Relaxed crystal structures

Y3Pd7As4 (C2/m), relaxed in r2SCAN:
{"group": "C2/m", "cell": {"a": 15.623, "b": 4.11, "c": 9.574, "beta": 125.91}, "sites": [["Y", "2a", 0, 0, 0], ["Y", "4i", 0.3204, 0, 0.3263], ["Pd", "2c", 0, 0, 0.5], ["Pd", "4i", 0.1662, 0, 0.4274], ["Pd", "4i", 0.3057, 0, 0.9753], ["Pd", "4i", 0.4875, 0, 0.7047], ["As", "4i", 0.1056, 0, 0.8214], ["As", "4i", 0.3417, 0, 0.7494]]}

Mg2Pd5Cd (Pbam), relaxed in r2SCAN:
{"group": "Pbam", "cell": {"a": 5.535, "b": 10.988, "c": 4.15}, "sites": [["Mg", "4g", 0.1949, 0.1363, 0], ["Pd", "2b", 0, 0, 0.5], ["Pd", "4g", 0.2103, 0.3814, 0], ["Pd", "4h", 0.0599, 0.7485, 0.5], ["Cd", "2d", 0, 0.5, 0.5]]}

Pd2CdAl (P4/mmm), relaxed in r2SCAN:
{"group": "P4/mmm", "cell": {"a": 2.993, "c": 6.946}, "sites": [["Pd", "2g", 0, 0, 0.285], ["Cd", "1c", 0.5, 0.5, 0], ["Al", "1d", 0.5, 0.5, 0.5]]}

Pd2CdAl (Fm-3m), relaxed in r2SCAN:
{"group": "Fm-3m", "cell": {"a": 6.299}, "sites": [["Al", "4a", 0, 0, 0], ["Cd", "4b", 0.5, 0.5, 0.5], ["Pd", "8c", 0.25, 0.25, 0.25]]}

YPdPb (F-43m), relaxed in r2SCAN:
{"group": "F-43m", "cell": {"a": 6.694}, "sites": [["Y", "4a", 0, 0, 0], ["Pd", "4c", 0.25, 0.25, 0.25], ["Pb", "4b", 0.5, 0.5, 0.5]]}

YPdPb (P-62m), relaxed in r2SCAN:
{"group": "P-62m", "cell": {"a": 7.816, "c": 3.852}, "sites": [["Y", "3f", 0.3975, 0, 0], ["Pd", "1a", 0, 0, 0], ["Pd", "2d", "1/3", "2/3", 0.5], ["Pb", "3g", 0.7313, 0, 0.5]]}
